Relaxed structures from a DFT study of an O vacancy in a stack of monoclinic HfO2(010) between TiN(001) electrodes

They can include metastable forms and reference structures, such as a clean host or a free molecule. Learned potentials proposed many of the starting structures, and made any amorphous part.

A periodic cell (Hf56N60O111Ti60), relaxed in r2SCAN:
287
Lattice="10.59 0 0 3.6134 10.0883 0 0.1023 0.1834 29.9502" pbc="T T T"
Ti 3.291 1.371 0.028
Ti 8.024 4.886 0.026
N 5.956 5.291 0.021
Ti 3.889 5.794 -0.003
N 12.417 6.143 0.024
Ti 6.276 7.395 0.024
Ti 8.647 9.084 0.012
N 6.574 9.464 0.018
N 9.411 0.232 0.065
Ti 7.372 0.646 0.051
N 5.306 1.075 0.067
Ti 9.698 2.347 0.072
Ti 5.703 3.163 0.058
Ti 1.476 4.101 0.066
N 10.707 8.652 0.067
Ti 4.474 9.824 0.068
Ti 12.694 8.237 0.165
N 7.375 0.666 2.139
N 3.264 1.494 2.087
Ti 1.209 1.914 2.093
N 9.744 2.356 2.118
Ti 7.694 2.779 2.124
N 5.637 3.184 2.108
Ti 3.58 3.616 2.068
N 1.522 4.02 2.112
Ti 10.064 4.466 2.112
N 8.004 4.873 2.104
Ti 5.951 5.292 2.111
N 3.894 5.704 2.097
Ti 12.419 6.108 2.141
N 10.369 6.552 2.127
Ti 8.314 6.968 2.114
N 6.268 7.376 2.103
Ti 4.222 7.787 2.094
N 12.735 8.228 2.132
N 8.621 9.064 2.131
Ti 6.582 9.471 2.127
N 4.51 9.899 2.116
Ti 9.426 0.265 2.155
Ti 5.314 1.07 2.154
Ti 10.655 8.644 2.169
N 9.431 0.244 4.237
N 5.321 1.084 4.241
Ti 3.264 1.507 4.212
N 1.212 1.92 4.2
Ti 9.746 2.349 4.221
N 7.689 2.77 4.235
Ti 5.632 3.197 4.2
N 3.58 3.599 4.214
Ti 1.524 4.028 4.214
N 10.058 4.449 4.246
Ti 8.005 4.87 4.246
N 5.948 5.28 4.231
Ti 3.898 5.693 4.241
N 12.428 6.124 4.248
N 8.316 6.965 4.25
Ti 6.26 7.372 4.242
N 4.205 7.799 4.213
Ti 12.735 8.227 4.25
N 6.569 9.483 4.236
Ti 4.511 9.899 4.215
Ti 7.382 0.669 4.263
Ti 10.365 6.547 4.278
N 10.679 8.653 4.269
Ti 8.63 9.052 4.26
Ti 9.447 0.251 6.329
Ti 5.323 1.105 6.325
N 3.267 1.498 6.323
Ti 1.225 1.934 6.29
N 9.746 2.344 6.327
Ti 7.671 2.777 6.341
Ti 3.58 3.585 6.337
N 1.529 4.021 6.338
N 3.891 5.693 6.342
N 6.259 7.37 6.338
Ti 4.21 7.79 6.323
N 12.743 8.231 6.339
N 4.517 9.904 6.317
N 7.384 0.672 6.368
N 5.626 3.184 6.383
Ti 10.059 4.442 6.397
N 7.996 4.86 6.359
Ti 5.94 5.261 6.352
Ti 12.425 6.119 6.37
N 10.375 6.546 6.361
Ti 8.324 6.955 6.399
Ti 10.671 8.653 6.397
N 8.628 9.076 6.355
Ti 6.575 9.479 6.358
Ti 7.393 0.788 8.423
Ti 3.25 1.515 8.393
N 1.224 1.923 8.365
Ti 9.797 2.279 8.382
Ti 1.552 3.975 8.393
Ti 7.926 4.762 8.413
Ti 3.903 5.683 8.405
Ti 10.42 6.529 8.388
Ti 6.189 7.348 8.385
N 4.208 7.798 8.404
Ti 12.824 8.281 8.379
Ti 8.614 9.171 8.375
Ti 4.511 9.921 8.372
N 9.463 0.247 8.484
N 5.327 1.091 8.457
N 7.671 2.771 8.457
N 3.546 3.578 8.469
N 8.347 6.957 8.548
N 6.571 9.455 8.537
Ti 5.571 3.142 8.613
N 10.051 4.432 8.585
N 5.934 5.26 8.563
N 12.439 6.155 8.559
N 10.669 8.679 8.558
O 3.199 1.332 10.447
O 9.931 2.252 10.483
O 3.848 5.614 10.507
O 6.381 7.313 10.505
O 4.513 9.884 10.46
O 7.715 0.638 10.551
O 5.24 3.336 10.625
O 12.102 4.233 10.605
O 7.978 4.918 10.598
O 12.652 8.343 10.568
O 10.444 6.567 10.687
Hf 8.338 6.9 10.696
Hf 10.65 8.948 10.711
O 8.582 8.982 10.718
Hf 10.007 4.154 10.767
Hf 6.422 9.493 10.757
Hf 12.628 6.298 10.864
Hf 9.705 0.333 11.157
Hf 5.722 5.228 11.263
Hf 3.227 3.059 11.364
O 5.271 6.657 12.609
O 1.698 2.681 12.718
O 9.715 4.197 12.806
O 4.135 4.264 12.834
O 10.994 9 12.793
O 6.294 9.335 12.825
O 9.335 1.387 12.924
O 4.208 1.705 12.882
O 6.765 4.277 12.897
O 12.579 6.153 12.861
O 8.532 6.81 12.856
O 3.347 9.108 12.859
Hf 4.816 8.058 13.785
Hf 10.74 2.72 13.854
Hf 5.451 3.015 13.872
Hf 9.909 7.816 13.993
Hf 8.249 5.014 14.128
Hf 3.753 0.278 14.252
Hf 2.899 5.171 14.305
Hf 12.705 9.959 14.289
O 5.566 1.187 14.902
O 9.984 6.112 14.941
O 10.756 1.039 14.999
O 4.489 6.26 15.018
O 8.595 8.837 15.148
O 1.506 3.799 15.239
O 4.217 3.718 15.397
O 9.443 3.706 15.377
O 6.844 3.75 15.358
O 11.253 8.74 15.38
O 5.991 8.866 15.35
O 3.33 8.715 15.463
O 7.294 6.247 15.577
O 8.187 1.135 15.725
O 2.813 1.248 15.674
O 12.572 6.199 15.814
Hf 6.473 0.145 16.396
Hf 10.891 5.1 16.448
Hf 5.599 5.189 16.374
Hf 4.734 10.154 16.473
Hf 7.328 7.91 16.8
Hf 2.88 2.914 16.878
Hf 8.187 2.873 16.855
Hf 12.623 7.9 16.915
O 6.476 1.817 17.549
O 5.641 6.89 17.514
O 1.177 1.819 17.567
O 10.877 6.843 17.558
O 8.756 9.293 17.778
O 9.608 4.23 17.907
O 4.32 4.297 17.888
O 3.471 9.313 17.935
O 1.678 4.272 17.961
O 6.961 4.283 17.959
O 6.139 9.313 17.952
O 11.396 9.31 17.988
O 3.831 1.833 18.291
O 8.247 6.855 18.297
O 9.114 1.812 18.379
O 2.964 6.874 18.383
Hf 5.548 2.914 19.005
Hf 4.702 7.927 19.021
Hf 9.957 7.929 18.994
Hf 10.818 2.846 19.053
Hf 8.24 5.121 19.444
Hf 7.385 10.198 19.417
Hf 2.959 5.139 19.46
Hf 12.672 10.193 19.461
O 5.502 1.173 20.126
O 4.688 6.195 20.108
O 9.954 6.205 20.122
O 6.833 3.74 20.476
O 1.524 3.761 20.466
O 5.938 8.835 20.458
O 8.587 8.82 20.522
O 11.23 8.786 20.509
O 9.468 3.733 20.561
O 4.183 3.756 20.57
O 3.314 8.862 20.561
O 2.798 1.189 20.835
O 7.295 6.209 20.878
O 12.642 6.211 20.942
O 8.174 1.143 20.972
Hf 1.064 0.2 21.522
Hf 5.619 5.141 21.604
Hf 10.895 5.153 21.576
Hf 10.032 10.213 21.611
Hf 2.89 2.859 22.038
Hf 7.299 7.927 21.992
Hf 12.619 7.953 22.029
Hf 8.236 2.853 22.112
O 1.12 1.888 22.637
O 5.579 6.887 22.7
O 6.469 1.798 22.823
O 10.936 6.837 22.753
O 9.611 4.354 23.028
O 3.439 9.417 23.037
O 1.754 4.261 23.1
O 4.321 4.289 23.105
O 6.948 4.25 23.098
O 6.122 9.35 23.064
O 8.727 9.347 23.077
O 11.399 9.312 23.123
O 8.25 6.864 23.42
O 3.733 1.828 23.575
O 9.271 1.84 23.558
O 2.954 6.973 23.575
Hf 4.702 8.127 24.141
Hf 10.882 3.059 24.213
Hf 9.934 7.91 24.167
Hf 5.465 2.905 24.265
Hf 3.01 5.227 24.55
Hf 8.172 5.157 24.592
Hf 7.33 10.076 24.622
Hf 12.607 10.112 24.652
O 5.189 1.255 25.517
O 11.865 4.819 25.463
O 4.722 6.566 25.515
O 0.936 1.854 25.628
O 9.378 3.785 25.623
O 6.797 3.917 25.599
O 9.615 6.356 25.577
O 8.546 8.723 25.588
O 11.139 8.888 25.572
O 5.854 9.067 25.61
O 4.139 3.962 25.716
O 3.292 8.876 25.679
O 7.967 1.355 25.767
Hf 9.99 10.158 26.624
Hf 6.026 5.432 26.909
Hf 10.526 4.866 27.047
Hf 7.909 2.863 27.222
Hf 8.488 7.27 27.233
Hf 4.56 8.129 27.206
Hf 1.162 1.824 27.626
O 8.124 5.065 27.728
O 6.429 7.36 27.747
O 3.186 1.813 27.798
Hf 3.716 3.742 27.774
O 4.116 5.924 27.843
O 9.876 2.795 27.879
O 5.834 3.513 27.886
O 1.64 4.033 27.879
O 10.38 6.653 27.928
O 4.494 9.985 27.931
O 8.9 9.156 27.983
O 7.329 1.077 28.058
N 4.278 7.989 29.762
N 1.285 2.06 29.889
N 7.805 2.971 29.895
N 3.687 3.786 29.889
N 10.163 4.649 29.942
Ti 10.495 6.749 29.944
N 8.415 7.151 29.874

A periodic cell (Hf56N60O111Ti60), relaxed in HSE06:
287
Lattice="10.59 0 0 3.6134 10.0883 0 0.1023 0.1834 29.9502" pbc="T T T"
N 10.059 4.473 0.011
Ti 3.906 5.822 0.025
N 12.413 6.147 0.05
Ti 10.385 6.566 0.01
Ti 8.655 9.078 0.042
N 6.575 9.471 0.045
N 9.411 0.229 0.095
Ti 7.368 0.648 0.069
N 5.299 1.074 0.092
Ti 3.299 1.351 0.056
Ti 9.677 2.347 0.111
Ti 5.72 3.173 0.096
Ti 12.058 4.124 0.106
Ti 8.032 4.892 0.064
N 5.954 5.294 0.059
Ti 6.271 7.393 0.067
N 10.708 8.649 0.098
Ti 4.47 9.802 0.097
Ti 12.69 8.235 0.208
N 7.375 0.665 2.146
N 3.266 1.493 2.092
Ti 1.217 1.92 2.113
N 9.746 2.357 2.131
Ti 7.691 2.784 2.133
N 5.635 3.187 2.119
Ti 3.576 3.626 2.082
N 1.523 4.017 2.127
Ti 10.072 4.471 2.117
N 8.004 4.874 2.121
Ti 5.954 5.293 2.136
N 3.896 5.703 2.11
N 10.37 6.552 2.139
Ti 8.312 6.972 2.135
N 6.272 7.373 2.125
Ti 4.231 7.785 2.089
N 8.618 9.064 2.143
N 4.508 9.903 2.127
Ti 9.42 0.271 2.176
Ti 5.31 1.066 2.178
Ti 12.414 6.097 2.158
N 12.732 8.231 2.153
Ti 10.641 8.638 2.187
Ti 6.594 9.466 2.152
N 9.433 0.243 4.232
N 5.324 1.083 4.239
Ti 3.256 1.512 4.214
N 1.213 1.918 4.198
Ti 9.747 2.346 4.209
N 7.693 2.767 4.237
Ti 5.643 3.21 4.185
N 3.583 3.597 4.208
Ti 1.518 4.036 4.195
N 10.06 4.446 4.248
N 5.949 5.279 4.227
N 12.43 6.123 4.247
N 4.205 7.797 4.218
N 6.569 9.484 4.235
Ti 4.491 9.887 4.221
Ti 7.405 0.676 4.28
Ti 8.012 4.863 4.258
Ti 3.9 5.698 4.256
Ti 10.368 6.538 4.305
N 8.317 6.963 4.252
Ti 6.25 7.359 4.252
Ti 12.74 8.227 4.254
N 10.68 8.654 4.267
Ti 8.639 9.039 4.258
Ti 9.449 0.248 6.307
Ti 5.319 1.103 6.293
N 3.267 1.496 6.311
Ti 1.239 1.945 6.259
N 9.75 2.341 6.313
Ti 7.669 2.776 6.33
Ti 3.581 3.585 6.314
N 1.534 4.015 6.321
N 7.999 4.857 6.345
Ti 5.945 5.26 6.334
N 3.892 5.692 6.329
N 10.376 6.545 6.342
N 6.262 7.364 6.324
Ti 4.217 7.778 6.317
N 12.745 8.229 6.326
N 8.631 9.075 6.337
Ti 6.596 9.47 6.341
N 4.523 9.901 6.304
N 7.386 0.666 6.355
N 5.628 3.183 6.369
Ti 10.069 4.446 6.398
Ti 12.418 6.109 6.356
Ti 8.329 6.952 6.385
Ti 10.652 8.644 6.386
N 1.23 1.927 8.336
Ti 10.428 6.518 8.348
Ti 12.853 8.296 8.344
Ti 8.611 9.185 8.344
Ti 4.513 9.927 8.338
Ti 7.401 0.801 8.382
N 5.332 1.08 8.428
Ti 3.256 1.525 8.364
Ti 9.814 2.256 8.353
N 7.676 2.765 8.439
N 3.542 3.575 8.44
Ti 1.56 3.948 8.367
Ti 7.91 4.732 8.379
Ti 3.915 5.66 8.369
Ti 6.175 7.348 8.35
N 4.21 7.794 8.389
N 9.464 0.242 8.456
N 5.937 5.258 8.533
N 12.439 6.152 8.533
N 8.356 6.951 8.523
N 10.669 8.67 8.528
N 6.577 9.45 8.513
Ti 5.559 3.141 8.588
N 10.055 4.423 8.565
O 3.198 1.327 10.416
O 9.934 2.241 10.448
O 4.516 9.882 10.425
O 7.729 0.625 10.518
O 3.855 5.623 10.47
O 6.386 7.308 10.475
O 12.651 8.338 10.538
O 5.227 3.343 10.594
O 12.108 4.22 10.577
O 7.981 4.913 10.57
Hf 10.01 4.143 10.736
O 10.446 6.562 10.653
Hf 8.341 6.89 10.65
Hf 10.653 8.941 10.672
O 8.583 8.971 10.676
Hf 6.424 9.485 10.728
Hf 12.632 6.289 10.826
Hf 9.71 0.325 11.134
Hf 5.715 5.226 11.247
Hf 3.23 3.037 11.369
O 5.274 6.662 12.591
O 1.696 2.692 12.717
O 9.709 4.187 12.787
O 4.139 4.261 12.822
O 12.592 6.133 12.825
O 8.545 6.806 12.838
O 10.972 8.985 12.759
O 6.301 9.341 12.809
O 9.357 1.381 12.906
O 4.21 1.709 12.875
O 6.76 4.274 12.888
O 3.347 9.103 12.854
Hf 10.736 2.729 13.848
Hf 4.826 8.058 13.771
Hf 5.448 3.024 13.873
Hf 9.906 7.821 13.98
Hf 8.251 5.025 14.106
Hf 3.747 0.282 14.248
Hf 2.897 5.177 14.291
Hf 12.721 9.972 14.286
O 5.549 1.196 14.904
O 9.975 6.118 14.935
O 10.745 1.052 15.004
O 4.485 6.268 15.006
O 8.595 8.846 15.138
O 1.503 3.811 15.236
O 5.992 8.88 15.341
O 4.21 3.735 15.391
O 9.437 3.718 15.366
O 6.836 3.765 15.353
O 11.257 8.756 15.363
O 3.334 8.732 15.463
O 7.286 6.254 15.57
O 8.173 1.148 15.709
O 2.803 1.256 15.668
O 12.564 6.209 15.796
Hf 6.475 0.152 16.391
Hf 10.889 5.11 16.44
Hf 5.597 5.199 16.37
Hf 4.736 10.163 16.474
Hf 8.183 2.879 16.848
Hf 7.327 7.911 16.797
Hf 2.878 2.917 16.877
Hf 12.624 7.902 16.908
O 5.645 6.895 17.514
O 1.184 1.824 17.572
O 6.483 1.819 17.551
O 10.884 6.849 17.556
O 8.759 9.289 17.775
O 9.608 4.23 17.901
O 4.321 4.293 17.889
O 3.474 9.312 17.936
O 1.678 4.273 17.96
O 6.961 4.281 17.959
O 6.139 9.312 17.951
O 11.4 9.309 17.982
O 3.837 1.836 18.288
O 8.254 6.858 18.293
O 9.12 1.816 18.37
O 2.971 6.876 18.375
Hf 5.546 2.914 19.007
Hf 4.7 7.93 19.025
Hf 9.956 7.931 18.994
Hf 10.816 2.85 19.054
Hf 8.24 5.126 19.443
Hf 7.384 10.205 19.419
Hf 2.959 5.147 19.461
Hf 12.673 10.2 19.458
O 5.494 1.177 20.133
O 4.68 6.2 20.118
O 9.948 6.208 20.127
O 1.522 3.77 20.472
O 6.83 3.751 20.48
O 5.936 8.845 20.461
O 8.585 8.829 20.524
O 11.229 8.798 20.508
O 9.465 3.742 20.561
O 4.18 3.766 20.576
O 3.311 8.871 20.562
O 2.793 1.194 20.839
O 7.288 6.212 20.877
O 12.633 6.216 20.939
O 8.169 1.148 20.974
Hf 1.064 0.206 21.53
Hf 5.621 5.144 21.612
Hf 10.894 5.157 21.583
Hf 10.035 10.22 21.617
Hf 2.887 2.86 22.046
Hf 7.299 7.924 21.996
Hf 12.617 7.953 22.032
Hf 8.24 2.852 22.122
O 1.13 1.885 22.656
O 5.589 6.886 22.712
O 6.479 1.799 22.835
O 10.943 6.839 22.762
O 9.617 4.341 23.033
O 3.438 9.408 23.039
O 6.951 4.246 23.111
O 1.755 4.258 23.115
O 4.324 4.283 23.118
O 6.124 9.345 23.07
O 8.728 9.34 23.083
O 11.398 9.308 23.128
O 8.26 6.864 23.426
O 3.745 1.829 23.582
O 9.275 1.839 23.577
O 2.962 6.97 23.576
Hf 4.7 8.129 24.149
Hf 10.886 3.06 24.235
Hf 9.934 7.91 24.177
Hf 5.467 2.904 24.281
Hf 3.013 5.228 24.561
Hf 8.172 5.164 24.61
Hf 7.34 10.075 24.621
Hf 12.602 10.115 24.663
O 5.19 1.251 25.528
O 11.876 4.829 25.485
O 4.706 6.586 25.542
O 9.384 3.796 25.641
O 6.806 3.908 25.618
O 9.613 6.362 25.595
O 8.556 8.732 25.604
O 11.136 8.895 25.578
O 5.86 9.07 25.614
O 0.949 1.892 25.67
O 4.154 3.984 25.74
O 3.302 8.895 25.683
O 7.971 1.346 25.802
Hf 9.99 10.157 26.644
Hf 6.025 5.431 26.916
Hf 10.53 4.865 27.065
Hf 8.485 7.269 27.249
Hf 4.58 8.145 27.213
Hf 7.908 2.868 27.252
Hf 1.162 1.836 27.673
Hf 3.716 3.756 27.816
O 8.12 5.065 27.751
O 6.43 7.358 27.767
O 3.186 1.828 27.853
O 9.875 2.806 27.908
O 5.832 3.528 27.916
O 1.639 4.039 27.911
O 4.131 5.927 27.876
O 10.37 6.649 27.956
O 8.909 9.147 28.008
O 4.504 9.989 27.961
O 7.315 1.083 28.087
N 4.274 7.993 29.787
N 1.284 2.06 29.921
N 7.805 2.971 29.915
N 3.685 3.792 29.919
N 8.419 7.149 29.91
